Relaxed crystal structures

CdSe (Fm-3m), relaxed in r2SCAN+rVV10:
{"group": "Fm-3m", "cell": {"a": 5.655}, "sites": [["Cd", "4a", 0, 0, 0], ["Se", "4b", 0.5, 0.5, 0.5]]}

Tl2CdSe2 (Ibam), relaxed in r2SCAN+rVV10:
{"group": "Ibam", "cell": {"a": 6.976, "b": 13.132, "c": 6.618}, "sites": [["Cd", "4a", 0, 0, 0.25], ["Se", "8j", 0.2088, 0.1158, 0], ["Tl", "8j", 0.1569, 0.3546, 0]]}

Tl2CdSe2 (P-4m2), relaxed in r2SCAN+rVV10:
{"group": "P-4m2", "cell": {"a": 4.027, "c": 8.853}, "sites": [["Cd", "1a", 0, 0, 0], ["Se", "2g", 0, 0.5, 0.1979], ["Tl", "2g", 0, 0.5, 0.6443]]}

Tl2CdSe2 (I-42d), relaxed in r2SCAN+rVV10:
{"group": "I-42d", "cell": {"a": 6.81, "c": 12.799}, "sites": [["Cd", "4a", 0, 0, 0], ["Se", "8d", 0.1944, 0.25, 0.125], ["Tl", "8d", 0.6444, 0.25, 0.125]]}

Tl2CdSe2 (Pmc21), relaxed in r2SCAN+rVV10:
{"group": "Pmc2_1", "cell": {"a": 4.403, "b": 8.055, "c": 8.222}, "sites": [["Cd", "2a", 0, 0.8283, 0.135], ["Se", "2a", 0, 0.8884, 0.8106], ["Se", "2b", 0.5, 0.6429, 0.1947], ["Tl", "2a", 0, 0.4216, 0.019], ["Tl", "2b", 0.5, 0.0952, 0.9854]]}

Tl2CdSe2 (P-3m1), relaxed in r2SCAN+rVV10:
{"group": "P-3m1", "cell": {"a": 4.092, "c": 9.681}, "sites": [["Cd", "1a", 0, 0, 0], ["Se", "2d", "1/3", "2/3", 0.162], ["Tl", "2d", "2/3", "1/3", 0.3528]]}

TlAgCdSe2 (I-4m2), relaxed in r2SCAN+rVV10:
{"group": "I-4m2", "cell": {"a": 4.233, "c": 14.152}, "sites": [["Tl", "2a", 0, 0, 0], ["Cd", "2c", 0, 0.5, 0.25], ["Ag", "2d", 0, 0.5, 0.75], ["Se", "4e", 0, 0, 0.3723]]}

TlAgCdSe2 (P3m1), relaxed in r2SCAN+rVV10:
{"group": "P3m1", "cell": {"a": 4.425, "c": 7.831}, "sites": [["Tl", "1a", 0, 0, 0], ["Se", "1b", "1/3", "2/3", 0.2909], ["Se", "1c", "2/3", "1/3", 0.7543], ["Cd", "1c", "2/3", "1/3", 0.4089], ["Ag", "1b", "1/3", "2/3", 0.6726]]}

TlAgCdSe2 (P2/m), relaxed in r2SCAN+rVV10:
{"group": "P2/m", "cell": {"a": 7.698, "b": 4.386, "c": 7.823, "beta": 91.64}, "sites": [["Tl", "1a", 0, 0, 0], ["Tl", "1e", 0.5, 0.5, 0], ["Cd", "2m", 0.6833, 0, 0.3824], ["Ag", "2n", 0.1697, 0.5, 0.358], ["Se", "2m", 0.3478, 0, 0.2715], ["Se", "2n", 0.8375, 0.5, 0.2631]]}

TlAgCdSe2 (P63mc), relaxed in r2SCAN+rVV10:
{"group": "P6_3mc", "cell": {"a": 4.408, "c": 15.835}, "sites": [["Tl", "2a", 0, 0, 0], ["Se", "2b", "1/3", "2/3", 0.1471], ["Se", "2b", "1/3", "2/3", 0.8776], ["Cd", "2b", "1/3", "2/3", 0.7066], ["Ag", "2b", "1/3", "2/3", 0.3345]]}

TlAgCdSe2 (R3m), relaxed in r2SCAN+rVV10:
{"group": "R3m", "cell": {"a": 4.373, "c": 24.455}, "sites": [["Cd", "3a", 0, 0, 0], ["Se", "3a", 0, 0, 0.2932], ["Se", "3a", 0, 0, 0.1116], ["Ag", "3a", 0, 0, 0.4117], ["Tl", "3a", 0, 0, 0.856]]}

CdSnSe2 (R-3m), relaxed in PBEsol:
{"group": "R-3m", "cell": {"a": 4.126, "c": 19.825}, "sites": [["Cd", "3a", 0, 0, 0], ["Sn", "3b", 0, 0, 0.5], ["Se", "6c", 0, 0, 0.2558]]}
